Relaxed point defects in Ti5Sn5Ir3Pt2Li3 (I-4m2)

Each is one defect in a periodic cell, named by the atoms that it adds and removes. Nearby atoms may have rearranged, and its site needn't be the most stable one. Unless it was free, the lattice is the bulk crystal's, which may come from another functional.

Li in place of one Ir atom (Ir14Li16Pt10Sn25Ti25, charge -2, atomic moments summing to 3.3 μB), relaxed in r2SCAN+rVV10:
90
Lattice="8.7755 4.3877 0 4.3877 -8.7755 0 2.1939 2.1939 -15.6562" pbc="T T T"
Sn 4.391 -0.006 -15.65
Ir 6.581 -4.394 -14.096
Ir 10.97 -4.396 -14.095
Li 4.394 -2.205 -14.087
Li 8.766 -2.207 -14.096
Li 13.17 -2.186 -14.096
Ir 6.583 -0.007 -14.084
Ir 10.968 0.002 -14.095
Li 4.384 2.194 -14.086
Li 8.775 2.19 -14.1
Ir 10.97 4.388 -14.087
Sn 6.576 -6.578 -12.479
Ti 8.786 -4.393 -12.463
Sn 6.587 -2.208 -12.479
Sn 10.969 -2.197 -12.513
Ti 4.389 -0.006 -12.476
Ti 8.774 -0.01 -12.483
Ti 13.152 -0.003 -12.463
Sn 6.59 2.19 -12.492
Sn 10.96 2.191 -12.493
Ti 8.776 4.39 -12.483
Pt 4.361 -2.199 -10.978
Pt 8.82 -2.201 -10.989
Pt 13.117 -2.198 -10.991
Pt 4.413 2.191 -10.979
Pt 8.775 2.191 -10.97
Ti 6.592 -6.684 -9.469
Ti 6.572 -2.094 -9.473
Sn 4.457 -4.403 -9.373
Sn 8.709 -4.384 -9.372
Ti 10.97 -2.199 -9.443
Sn 4.387 -0.004 -9.429
Sn 8.77 -0.002 -9.437
Ti 6.581 2.208 -9.426
Ti 10.969 2.17 -9.427
Sn 8.782 4.382 -9.437
Li 6.585 -4.389 -7.877
Ir 11.002 -4.393 -7.838
Li 4.355 -2.171 -7.828
Li 8.815 -2.162 -7.834
Li 13.126 -2.237 -7.83
Ir 2.198 -0.041 -7.82
Ir 6.578 0.035 -7.82
Ir 10.939 -0.001 -7.836
Li 4.419 2.162 -7.823
Li 8.776 2.19 -7.827
Sn 6.58 -6.505 -6.288
Sn 6.583 -2.279 -6.29
Ti 4.347 -4.389 -6.23
Ti 8.824 -4.394 -6.226
Sn 10.969 -2.197 -6.219
Ti 4.388 -0.004 -6.216
Ti 8.756 -0.002 -6.226
Sn 6.588 2.201 -6.217
Sn 10.964 2.178 -6.217
Ti 8.794 4.381 -6.225
Pt 4.393 -6.635 -4.677
Pt 4.385 -2.175 -4.682
Pt 8.769 -2.145 -4.676
Pt 4.392 2.166 -4.682
Pt 8.776 2.19 -4.686
Ti 6.583 -6.595 -3.197
Sn 4.4 -4.403 -3.18
Sn 8.764 -4.381 -3.18
Ti 2.2 -2.203 -3.171
Ti 6.581 -2.19 -3.198
Ti 10.969 -2.197 -3.18
Sn 4.389 -0.005 -3.156
Sn 8.774 0.01 -3.156
Ti 6.576 2.195 -3.171
Sn 8.777 4.371 -3.157
Li 4.395 -6.584 -1.565
Ir 6.582 -4.393 -1.563
Ir 10.964 -4.391 -1.576
Li 4.395 -2.211 -1.563
Li 8.77 -2.2 -1.566
Ir 2.196 -0.01 -1.571
Ir 6.581 0.001 -1.57
Ir 10.974 -0.001 -1.575
Li 4.379 2.2 -1.562
Li 8.778 2.191 -1.552
Sn 6.581 -6.589 -0.001
Ti 4.389 -4.396 -0.002
Ti 8.772 -4.39 -0.006
Sn 6.58 -2.199 -0.003
Sn 10.969 -2.196 -0.003
Ti 0.001 -0.002 0.001
Ti 4.387 -0.006 -0.002
Ti 8.778 -0.003 -0.001
Sn 6.582 2.195 0.001

Li in place of one Ir atom (Ir14Li16Pt10Sn25Ti25, charge -1, atomic moments summing to 2.5 μB), relaxed in r2SCAN+rVV10:
90
Lattice="8.7755 4.3877 0 4.3877 -8.7755 0 2.1939 2.1939 -15.6562" pbc="T T T"
Sn 4.39 -0.006 -15.654
Ir 6.581 -4.393 -14.105
Ir 10.972 -4.394 -14.095
Li 4.394 -2.204 -14.093
Li 8.767 -2.207 -14.098
Li 13.172 -2.187 -14.098
Ir 6.583 -0.007 -14.088
Ir 10.967 -0.001 -14.095
Li 4.382 2.195 -14.092
Li 8.775 2.189 -14.102
Ir 10.97 4.387 -14.089
Sn 6.58 -6.575 -12.48
Ti 8.785 -4.392 -12.469
Sn 6.583 -2.21 -12.481
Sn 10.972 -2.197 -12.51
Ti 4.388 -0.004 -12.482
Ti 8.771 -0.01 -12.49
Ti 13.154 -0.003 -12.467
Sn 6.586 2.191 -12.496
Sn 10.962 2.19 -12.497
Ti 8.779 4.39 -12.49
Pt 4.36 -2.195 -10.974
Pt 8.812 -2.197 -10.984
Pt 13.131 -2.199 -10.979
Pt 4.411 2.19 -10.972
Pt 8.775 2.191 -10.972
Ti 10.969 -2.198 -9.45
Ti 6.587 -6.64 -9.419
Sn 4.47 -4.396 -9.374
Sn 8.695 -4.386 -9.375
Ti 6.575 -2.123 -9.428
Sn 4.385 -0.001 -9.43
Sn 8.777 -0.002 -9.44
Ti 6.582 2.208 -9.44
Ti 10.969 2.171 -9.44
Sn 8.778 4.382 -9.439
Li 6.589 -4.382 -7.769
Ir 10.99 -4.391 -7.839
Li 4.352 -2.175 -7.828
Li 8.81 -2.166 -7.832
Li 13.126 -2.232 -7.829
Ir 2.195 -0.037 -7.838
Ir 6.579 0.034 -7.838
Ir 10.95 -0.001 -7.836
Li 4.423 2.168 -7.821
Li 8.775 2.189 -7.84
Sn 6.579 -6.54 -6.294
Sn 6.582 -2.244 -6.298
Ti 4.262 -4.389 -6.164
Ti 8.914 -4.393 -6.155
Sn 10.971 -2.195 -6.231
Ti 4.387 -0.006 -6.224
Ti 8.766 0.003 -6.232
Sn 6.593 2.188 -6.227
Sn 10.958 2.194 -6.228
Ti 8.782 4.375 -6.23
Pt 4.391 -6.625 -4.691
Pt 4.386 -2.18 -4.695
Pt 8.771 -2.163 -4.693
Pt 4.39 2.165 -4.693
Pt 8.776 2.188 -4.697
Ti 6.582 -6.601 -3.195
Sn 4.391 -4.401 -3.174
Sn 8.771 -4.387 -3.174
Ti 2.199 -2.205 -3.175
Ti 6.581 -2.191 -3.196
Ti 10.969 -2.2 -3.181
Sn 4.39 -0.008 -3.161
Sn 8.772 0.005 -3.164
Ti 6.576 2.194 -3.174
Sn 8.778 4.371 -3.163
Li 4.393 -6.588 -1.564
Ir 6.582 -4.392 -1.583
Ir 10.966 -4.39 -1.582
Li 4.393 -2.207 -1.562
Li 8.771 -2.199 -1.566
Ir 2.197 -0.008 -1.579
Ir 6.581 -0.001 -1.577
Ir 10.971 -0.003 -1.581
Li 4.382 2.194 -1.561
Li 8.778 2.19 -1.557
Sn 6.582 -6.587 -0.004
Ti 4.388 -4.396 -0.004
Ti 8.774 -4.391 -0.007
Sn 6.58 -2.2 -0.006
Sn 10.968 -2.197 -0.004
Ti 0.002 -0.002 -0.002
Ti 4.387 -0.006 -0.003
Ti 8.777 -0.003 -0.003
Sn 6.583 2.194 -0.002

Li in place of one Pt atom (Ir15Li16Pt9Sn25Ti25, charge -1, atomic moments summing to 1.7 μB), relaxed in r2SCAN+rVV10:
90
Lattice="8.7755 4.3877 0 4.3877 -8.7755 0 2.1939 2.1939 -15.6562" pbc="T T T"
Ti 6.576 -2.195 -15.651
Ti 10.971 -2.195 -15.651
Sn 4.38 -0.006 -15.654
Sn 8.781 4.394 -15.653
Ti 15.349 -2.193 -15.646
Ti 6.58 2.193 -15.649
Ti 10.975 2.192 -15.646
Ir 6.571 -4.386 -14.096
Ir 10.978 -4.385 -14.097
Li 4.422 -2.195 -14.053
Li 8.774 -2.195 -14.112
Li 13.126 -2.193 -14.053
Ir 6.569 -0.001 -14.096
Ir 10.978 -0.001 -14.096
Li 4.388 2.171 -14.085
Li 8.774 2.214 -14.086
Ir 10.968 4.388 -14.08
Sn 6.59 -6.582 -12.476
Ti 8.773 -4.427 -12.548
Ti 4.395 -0.005 -12.468
Ti 8.772 0.039 -12.548
Ti 13.161 0 -12.481
Sn 6.58 2.195 -12.469
Sn 10.957 2.195 -12.475
Ti 8.764 4.393 -12.467
Sn 6.659 -2.196 -12.413
Sn 10.889 -2.192 -12.413
Pt 4.371 -2.195 -10.961
Li 8.773 -2.194 -11.008
Pt 13.176 -2.193 -10.961
Pt 4.387 2.163 -10.916
Pt 8.772 2.225 -10.915
Sn 8.772 -4.313 -9.481
Sn 8.777 -0.075 -9.48
Ti 6.586 -6.579 -9.42
Sn 4.387 -4.388 -9.429
Ti 6.593 -2.196 -9.42
Ti 10.954 -2.192 -9.419
Sn 4.391 -0.015 -9.406
Ti 6.58 2.193 -9.419
Ti 10.962 2.19 -9.42
Sn 8.77 4.403 -9.405
Li 4.388 2.231 -7.858
Li 8.772 2.155 -7.857
Ir 6.579 -4.393 -7.821
Ir 10.96 -4.389 -7.817
Li 4.38 -2.202 -7.828
Li 8.773 -2.197 -7.802
Li 13.169 -2.187 -7.828
Ir 2.193 0.001 -7.82
Ir 6.588 0.003 -7.817
Ir 10.969 0.007 -7.821
Sn 6.584 -6.585 -6.229
Ti 4.386 -4.388 -6.236
Ti 8.773 -4.392 -6.233
Sn 6.581 -2.196 -6.23
Sn 10.966 -2.191 -6.231
Ti 4.394 0.004 -6.237
Ti 8.774 0.002 -6.234
Sn 6.579 2.194 -6.232
Sn 10.965 2.198 -6.23
Ti 8.766 4.383 -6.238
Pt 4.387 -6.583 -4.705
Pt 4.386 -2.194 -4.705
Pt 8.773 -2.194 -4.702
Pt 4.387 2.192 -4.7
Pt 8.772 2.194 -4.703
Ti 6.58 -6.585 -3.173
Sn 4.388 -4.388 -3.174
Sn 8.772 -4.388 -3.172
Ti 2.191 -2.196 -3.175
Ti 6.579 -2.194 -3.172
Ti 10.968 -2.195 -3.175
Sn 4.387 -0.002 -3.172
Sn 8.773 0 -3.172
Ti 6.581 2.194 -3.174
Sn 8.775 4.388 -3.173
Li 4.385 -6.582 -1.555
Ir 6.579 -4.388 -1.58
Ir 10.968 -4.386 -1.584
Li 4.382 -2.196 -1.553
Li 8.776 -2.194 -1.555
Ir 2.192 -0.003 -1.582
Ir 6.58 0.003 -1.58
Ir 10.969 -0.002 -1.584
Li 4.391 2.192 -1.554
Li 8.774 2.194 -1.555
Sn 6.581 -6.586 -0.003
Sn 6.58 -2.19 -0.003
Sn 10.968 -2.194 0.001

Li in place of one Pt atom (Ir15Li16Pt9Sn25Ti25, charge -3, atomic moments summing to 3.3 μB), loosely relaxed in r2SCAN+rVV10:
90
Lattice="8.7755 4.3877 0 4.3877 -8.7755 0 2.1939 2.1939 -15.6562" pbc="T T T"
Ti 6.567 -2.197 -15.653
Ti 10.971 -2.2 -15.653
Sn 8.773 -4.393 -15.649
Ti 15.347 -2.193 -15.648
Sn 8.766 -0.004 -15.648
Ti 6.575 2.188 -15.648
Ti 10.967 2.185 -15.649
Ir 6.549 -4.388 -14.123
Ir 10.999 -4.395 -14.124
Li 8.771 -2.196 -14.108
Li 13.12 -2.195 -14.051
Ir 6.541 -0.001 -14.118
Ir 10.988 -0.005 -14.12
Li 4.39 2.19 -14.08
Li 8.761 2.188 -14.08
Ir 10.964 4.383 -14.093
Li 4.421 -2.2 -14.05
Sn 6.599 -6.58 -12.494
Ti 8.768 -4.415 -12.502
Ti 4.393 -0.011 -12.479
Ti 8.774 0.019 -12.499
Ti 13.156 -0.005 -12.491
Sn 6.575 2.192 -12.477
Sn 10.943 2.186 -12.491
Ti 8.76 4.392 -12.478
Sn 6.671 -2.198 -12.43
Sn 10.87 -2.204 -12.429
Pt 4.352 -2.198 -10.992
Li 8.778 -2.199 -10.954
Pt 13.193 -2.196 -10.991
Pt 4.384 2.147 -10.916
Pt 8.767 2.232 -10.918
Sn 8.761 -4.307 -9.479
Sn 8.776 -0.094 -9.487
Ti 6.583 -6.579 -9.423
Sn 4.389 -4.39 -9.426
Ti 6.556 -2.19 -9.406
Ti 10.995 -2.19 -9.399
Sn 4.389 -0.029 -9.406
Ti 6.575 2.187 -9.415
Ti 10.959 2.182 -9.424
Sn 8.763 4.408 -9.405
Li 8.769 2.143 -7.872
Li 4.383 2.23 -7.871
Ir 6.575 -4.439 -7.784
Ir 10.958 -4.424 -7.789
Li 4.388 -2.214 -7.838
Li 8.769 -2.2 -7.809
Li 13.152 -2.184 -7.838
Ir 2.189 -0.004 -7.822
Ir 6.584 0.023 -7.79
Ir 10.968 0.038 -7.793
Sn 6.577 -6.608 -6.22
Ti 4.381 -4.391 -6.241
Ti 8.769 -4.403 -6.237
Sn 6.576 -2.205 -6.24
Sn 10.963 -2.194 -6.241
Ti 4.391 -0.003 -6.244
Ti 8.776 0.002 -6.238
Sn 6.575 2.186 -6.215
Sn 10.962 2.211 -6.221
Ti 8.759 4.378 -6.245
Pt 4.378 -6.59 -4.699
Pt 4.386 -2.195 -4.698
Pt 8.768 -2.2 -4.705
Pt 4.381 2.183 -4.689
Pt 8.769 2.191 -4.693
Ti 6.574 -6.587 -3.171
Sn 4.383 -4.392 -3.177
Sn 8.768 -4.392 -3.174
Ti 2.19 -2.197 -3.175
Ti 6.576 -2.201 -3.174
Ti 10.961 -2.199 -3.179
Sn 4.383 -0.007 -3.168
Sn 8.768 -0.006 -3.178
Ti 6.576 2.187 -3.171
Sn 8.77 4.385 -3.175
Li 4.386 -6.582 -1.554
Ir 6.575 -4.392 -1.585
Ir 10.965 -4.393 -1.593
Li 8.763 -2.201 -1.555
Ir 2.185 -0.003 -1.588
Ir 6.58 -0.006 -1.587
Ir 10.962 -0.003 -1.595
Li 8.771 2.188 -1.561
Li 4.381 -2.2 -1.549
Li 4.384 2.188 -1.549
Sn 2.174 -2.201 -0.006
Sn 10.961 -2.198 -0.014
Sn 6.591 2.192 -0.006

Li in place of one Pt atom (Ir15Li16Pt9Sn25Ti25, charge -2, atomic moments summing to 2.5 μB), loosely relaxed in r2SCAN+rVV10:
90
Lattice="8.7755 4.3877 0 4.3877 -8.7755 0 2.1939 2.1939 -15.6562" pbc="T T T"
Ti 6.573 -2.19 -15.653
Sn 8.771 0.002 -15.654
Ti 10.971 -2.193 -15.65
Ti 15.348 -2.189 -15.647
Ti 6.58 2.194 -15.648
Ti 10.972 2.193 -15.647
Ir 6.561 -4.379 -14.11
Ir 10.986 -4.384 -14.105
Li 8.773 -2.198 -14.107
Li 13.124 -2.189 -14.052
Ir 6.559 0.004 -14.112
Ir 10.976 0.008 -14.103
Li 4.391 2.178 -14.085
Li 8.768 2.201 -14.078
Ir 10.967 4.388 -14.088
Li 4.425 -2.194 -14.05
Sn 6.599 -6.578 -12.49
Ti 8.776 -4.435 -12.536
Ti 4.398 -0.008 -12.473
Ti 8.79 -0.008 -12.503
Ti 13.168 0.005 -12.486
Sn 6.58 2.188 -12.471
Sn 10.954 2.197 -12.477
Ti 8.761 4.395 -12.476
Sn 6.674 -2.187 -12.416
Sn 10.889 -2.178 -12.423
Pt 4.367 -2.198 -10.973
Li 8.819 -2.23 -10.971
Pt 13.197 -2.197 -10.988
Pt 4.385 2.154 -10.918
Pt 8.77 2.23 -10.919
Sn 8.759 -4.312 -9.483
Sn 8.779 -0.084 -9.489
Ti 6.582 -6.578 -9.424
Sn 4.374 -4.393 -9.431
Ti 6.609 -2.216 -9.425
Ti 11.013 -2.205 -9.379
Sn 4.396 -0.023 -9.409
Ti 6.577 2.186 -9.417
Ti 10.958 2.189 -9.421
Sn 8.772 4.406 -9.406
Li 8.769 2.149 -7.866
Li 4.385 2.231 -7.867
Ir 6.568 -4.397 -7.815
Ir 10.957 -4.414 -7.799
Li 4.382 -2.201 -7.835
Li 8.777 -2.192 -7.805
Li 13.16 -2.176 -7.832
Ir 2.196 0.004 -7.821
Ir 6.587 0.008 -7.803
Ir 10.959 0.044 -7.793
Sn 6.58 -6.586 -6.228
Ti 4.378 -4.384 -6.238
Ti 8.768 -4.395 -6.237
Sn 6.58 -2.196 -6.232
Sn 10.966 -2.187 -6.236
Ti 4.392 0.005 -6.24
Ti 8.772 0.006 -6.235
Sn 6.577 2.188 -6.223
Sn 10.963 2.216 -6.221
Ti 8.761 4.385 -6.244
Pt 4.383 -6.58 -4.703
Pt 4.387 -2.189 -4.7
Pt 8.772 -2.195 -4.703
Pt 4.384 2.192 -4.696
Pt 8.769 2.198 -4.695
Ti 6.577 -6.582 -3.173
Sn 4.386 -4.386 -3.175
Sn 8.77 -4.387 -3.173
Ti 2.191 -2.193 -3.174
Ti 6.579 -2.194 -3.172
Ti 10.965 -2.193 -3.177
Sn 4.385 0 -3.17
Sn 8.771 0 -3.175
Ti 6.577 2.194 -3.172
Sn 8.772 4.392 -3.175
Li 4.384 -6.578 -1.555
Ir 6.577 -4.386 -1.583
Ir 10.965 -4.385 -1.587
Li 4.381 -2.193 -1.551
Li 8.771 -2.194 -1.554
Ir 2.188 0.001 -1.585
Ir 6.58 0.003 -1.582
Ir 10.965 0.001 -1.589
Li 4.388 2.194 -1.551
Li 8.771 2.196 -1.558
Sn 6.58 -6.584 0.001
Sn 2.18 -2.198 -0.002
Sn 10.963 -2.191 -0.004
Sn 6.588 2.199 0.001

Ti in place of one Li atom (Ir15Li14Pt10Sn25Ti26, charge +1), relaxed in r2SCAN+rVV10:
90
Lattice="8.7755 4.3877 0 4.3877 -8.7755 0 2.1939 2.1939 -15.6562" pbc="T T T"
Sn 13.162 -0.002 -15.65
Ir 6.584 -4.386 -14.083
Ir 10.966 -4.389 -14.085
Li 4.384 -2.195 -14.099
Li 8.775 -2.197 -14.102
Li 13.164 -2.197 -14.098
Ir 6.581 -0.001 -14.085
Ir 10.965 -0.004 -14.081
Li 4.388 2.188 -14.105
Li 8.771 2.195 -14.103
Ir 10.969 4.387 -14.084
Sn 6.585 -6.583 -12.491
Ti 8.772 -4.389 -12.499
Sn 6.575 -2.193 -12.491
Sn 10.971 -2.199 -12.487
Ti 4.385 -0.002 -12.486
Ti 8.774 -0.004 -12.499
Ti 13.161 -0.002 -12.484
Sn 6.58 2.193 -12.487
Sn 10.963 2.193 -12.491
Ti 8.774 4.386 -12.486
Pt 4.371 -2.195 -10.962
Pt 8.771 -2.196 -10.962
Pt 13.179 -2.196 -10.964
Pt 4.385 2.175 -10.962
Pt 8.774 2.21 -10.961
Sn 8.779 -4.425 -9.47
Ti 6.564 -2.175 -9.462
Ti 10.978 -2.216 -9.459
Sn 8.768 0.033 -9.469
Ti 6.573 -6.586 -9.424
Sn 4.385 -4.391 -9.424
Sn 4.384 -0.004 -9.422
Ti 6.58 2.191 -9.418
Ti 10.973 2.194 -9.425
Sn 8.773 4.389 -9.422
Ir 6.596 -4.357 -7.834
Ir 10.961 -4.386 -7.832
Li 4.385 -2.198 -7.837
Ti 8.775 -2.196 -7.821
Li 13.165 -2.2 -7.828
Ir 2.191 0 -7.831
Ir 6.584 -0.008 -7.833
Ir 10.95 -0.028 -7.832
Li 4.39 2.186 -7.835
Li 8.774 2.198 -7.833
Sn 6.59 -6.571 -6.238
Ti 4.386 -4.388 -6.244
Ti 8.797 -4.401 -6.201
Sn 6.544 -2.183 -6.182
Sn 11.004 -2.207 -6.183
Ti 4.376 0.004 -6.235
Ti 8.753 0.008 -6.202
Sn 6.58 2.19 -6.228
Sn 10.96 2.183 -6.237
Ti 8.783 4.377 -6.235
Pt 4.406 -6.58 -4.702
Pt 4.368 -2.2 -4.7
Pt 8.774 -2.196 -4.694
Pt 4.387 2.175 -4.693
Pt 8.774 2.207 -4.694
Ti 6.581 -6.588 -3.174
Sn 4.386 -4.391 -3.17
Sn 8.776 -4.394 -3.167
Ti 2.192 -2.196 -3.174
Ti 6.583 -2.2 -3.156
Ti 10.965 -2.195 -3.156
Sn 4.39 -0.009 -3.165
Sn 8.773 0.001 -3.166
Ti 6.581 2.191 -3.171
Sn 8.772 4.391 -3.167
Li 4.388 -6.583 -1.552
Ir 6.581 -4.386 -1.581
Ir 10.967 -4.385 -1.577
Li 4.384 -2.199 -1.553
Li 8.775 -2.197 -1.551
Ir 2.193 -0.003 -1.582
Ir 6.583 -0.005 -1.576
Ir 10.968 -0.006 -1.579
Li 4.388 2.188 -1.559
Li 8.774 2.193 -1.558
Sn 6.582 -6.584 -0.005
Ti 4.386 -4.39 -0.001
Ti 8.774 -4.392 -0.001
Sn 2.192 -2.198 -0.002
Sn 6.58 -2.197 0.001
Ti 4.386 -0.003 -0.002
Ti 8.774 -0.002 0
Sn 6.58 2.193 -0.001
Ti 8.775 4.386 -0.002

Ti in place of one Li atom (Ir15Li14Pt10Sn25Ti26, charge -1), relaxed in r2SCAN+rVV10:
90
Lattice="8.7755 4.3877 0 4.3877 -8.7755 0 2.1939 2.1939 -15.6562" pbc="T T T"
Sn 8.775 -0.005 -15.654
Sn 13.16 0 -15.654
Ir 6.582 -4.385 -14.091
Ir 10.97 -4.389 -14.09
Li 4.383 -2.197 -14.096
Li 8.775 -2.197 -14.089
Li 13.164 -2.194 -14.097
Ir 6.579 -0.002 -14.088
Ir 10.967 -0.005 -14.089
Li 4.392 2.19 -14.101
Li 8.769 2.193 -14.102
Ir 10.968 4.388 -14.091
Sn 6.591 -6.582 -12.497
Ti 8.775 -4.39 -12.49
Sn 6.573 -2.195 -12.487
Sn 10.974 -2.197 -12.486
Ti 4.384 -0.005 -12.485
Ti 8.773 -0.002 -12.489
Ti 13.161 -0.001 -12.485
Sn 6.58 2.193 -12.488
Sn 10.957 2.193 -12.497
Ti 8.775 4.39 -12.487
Pt 4.358 -2.196 -10.982
Pt 8.773 -2.195 -10.987
Pt 13.19 -2.195 -10.985
Pt 4.388 2.174 -10.967
Pt 8.772 2.211 -10.967
Sn 8.773 -4.416 -9.464
Sn 8.774 0.025 -9.462
Ti 6.577 -6.583 -9.427
Sn 4.385 -4.391 -9.436
Ti 6.592 -2.196 -9.446
Ti 10.953 -2.196 -9.445
Sn 4.385 -0.012 -9.428
Ti 6.58 2.191 -9.415
Ti 10.969 2.191 -9.428
Sn 8.773 4.397 -9.429
Ir 6.573 -4.392 -7.833
Ir 10.971 -4.395 -7.83
Li 4.381 -2.208 -7.838
Ti 8.775 -2.197 -7.824
Li 13.169 -2.189 -7.83
Ir 2.191 -0.001 -7.833
Ir 6.576 0.002 -7.83
Ir 10.972 0.003 -7.833
Li 4.393 2.177 -7.832
Li 8.772 2.206 -7.831
Sn 6.595 -6.583 -6.228
Ti 4.386 -4.389 -6.242
Ti 8.777 -4.379 -6.221
Sn 6.556 -2.198 -6.19
Sn 10.991 -2.193 -6.191
Ti 4.384 0 -6.236
Ti 8.771 -0.013 -6.22
Sn 6.581 2.191 -6.214
Sn 10.955 2.193 -6.228
Ti 8.775 4.382 -6.236
Pt 4.402 -6.581 -4.697
Pt 4.37 -2.2 -4.695
Pt 8.773 -2.197 -4.669
Pt 4.389 2.161 -4.669
Pt 8.773 2.221 -4.67
Ti 6.581 -6.588 -3.173
Sn 4.386 -4.391 -3.167
Sn 8.775 -4.396 -3.171
Ti 2.192 -2.195 -3.173
Ti 6.579 -2.201 -3.167
Ti 10.968 -2.194 -3.168
Sn 4.389 -0.017 -3.159
Sn 8.772 0.002 -3.171
Ti 6.581 2.191 -3.172
Sn 8.773 4.399 -3.159
Li 4.388 -6.578 -1.553
Ir 6.581 -4.39 -1.574
Ir 10.966 -4.386 -1.57
Li 4.386 -2.203 -1.554
Li 8.774 -2.198 -1.565
Ir 2.193 -0.002 -1.573
Ir 6.584 -0.005 -1.569
Ir 10.966 -0.001 -1.573
Li 4.388 2.188 -1.563
Li 8.774 2.194 -1.562
Sn 6.583 -6.583 0
Ti 4.386 -4.39 0
Ti 8.774 -4.392 -0.002
Sn 2.192 -2.197 0
Ti 4.387 -0.004 -0.001
Ti 8.773 -0.003 -0.003
Sn 6.581 2.193 -0.002
Ti 8.774 4.388 -0.002

Ti in place of one Ir atom (Ir14Li15Pt10Sn25Ti26, charge -3), relaxed in r2SCAN+rVV10:
90
Lattice="8.7755 4.3877 0 4.3877 -8.7755 0 2.1939 2.1939 -15.6562" pbc="T T T"
Sn 8.722 -4.391 -15.607
Sn 13.212 -0.004 -15.608
Ir 11.027 -4.391 -14.094
Li 4.381 -2.182 -14.091
Li 8.772 -2.186 -14.095
Li 13.163 -2.206 -14.096
Ir 6.574 0.044 -14.071
Ir 10.906 -0.002 -14.093
Li 4.39 2.173 -14.09
Li 8.773 2.19 -14.106
Ir 10.973 4.338 -14.073
Ti 6.58 -4.392 -14.006
Sn 6.581 -6.588 -12.485
Ti 8.845 -4.39 -12.48
Sn 6.576 -2.195 -12.483
Sn 10.967 -2.197 -12.489
Ti 4.385 -0.004 -12.458
Ti 8.769 0.005 -12.477
Ti 13.088 -0.006 -12.48
Sn 6.578 2.205 -12.471
Sn 10.966 2.177 -12.472
Ti 8.776 4.376 -12.478
Pt 4.365 -2.164 -10.905
Pt 8.794 -2.154 -10.912
Pt 13.14 -2.24 -10.912
Pt 4.403 2.157 -10.904
Pt 8.772 2.192 -10.938
Ti 6.577 -6.597 -9.438
Sn 4.39 -4.397 -9.43
Sn 8.767 -4.385 -9.43
Ti 6.581 -2.186 -9.44
Ti 10.967 -2.197 -9.422
Sn 4.385 -0.004 -9.381
Sn 8.772 0.014 -9.4
Ti 6.578 2.197 -9.414
Ti 10.968 2.183 -9.414
Sn 8.775 4.369 -9.4
Ir 6.578 -4.393 -7.814
Ir 10.962 -4.391 -7.821
Li 4.391 -2.216 -7.831
Li 8.769 -2.197 -7.837
Li 13.164 -2.195 -7.838
Ir 2.186 -0.012 -7.808
Ir 6.584 0.002 -7.81
Ir 10.971 -0.001 -7.817
Li 4.377 2.205 -7.83
Li 8.775 2.191 -7.812
Sn 6.577 -6.586 -6.233
Ti 4.389 -4.397 -6.233
Ti 8.768 -4.389 -6.24
Sn 6.578 -2.199 -6.237
Sn 10.968 -2.197 -6.233
Ti 4.386 -0.006 -6.232
Ti 8.773 -0.003 -6.231
Sn 6.578 2.196 -6.23
Sn 10.97 2.186 -6.223
Ti 8.771 4.387 -6.227
Pt 4.386 -6.587 -4.715
Pt 4.391 -2.2 -4.714
Pt 8.769 -2.195 -4.725
Pt 4.385 2.188 -4.724
Pt 8.77 2.192 -4.715
Ti 6.586 -6.589 -3.174
Sn 4.381 -4.393 -3.179
Sn 8.774 -4.391 -3.201
Ti 2.192 -2.198 -3.174
Ti 6.584 -2.206 -3.175
Ti 10.959 -2.196 -3.175
Sn 4.403 -0.001 -3.188
Sn 8.755 -0.007 -3.188
Ti 6.574 2.198 -3.174
Sn 8.778 4.384 -3.177
Li 4.386 -6.585 -1.562
Ir 6.605 -4.387 -1.633
Ir 10.942 -4.395 -1.632
Li 4.374 -2.195 -1.563
Ir 2.224 -0.013 -1.623
Ir 6.578 -0.003 -1.594
Ir 10.934 0.007 -1.625
Li 8.784 2.185 -1.562
Li 8.803 -2.201 -1.532
Li 4.354 2.192 -1.531
Ti 4.378 -4.374 -0.055
Ti 8.781 4.366 -0.055
Ti 8.773 -4.391 -0.017
Sn 2.192 -2.198 -0.004
Sn 6.556 -2.208 -0.021
Ti 4.388 0.002 -0.002
Ti 8.77 -0.009 -0.003
Sn 6.602 2.201 -0.02
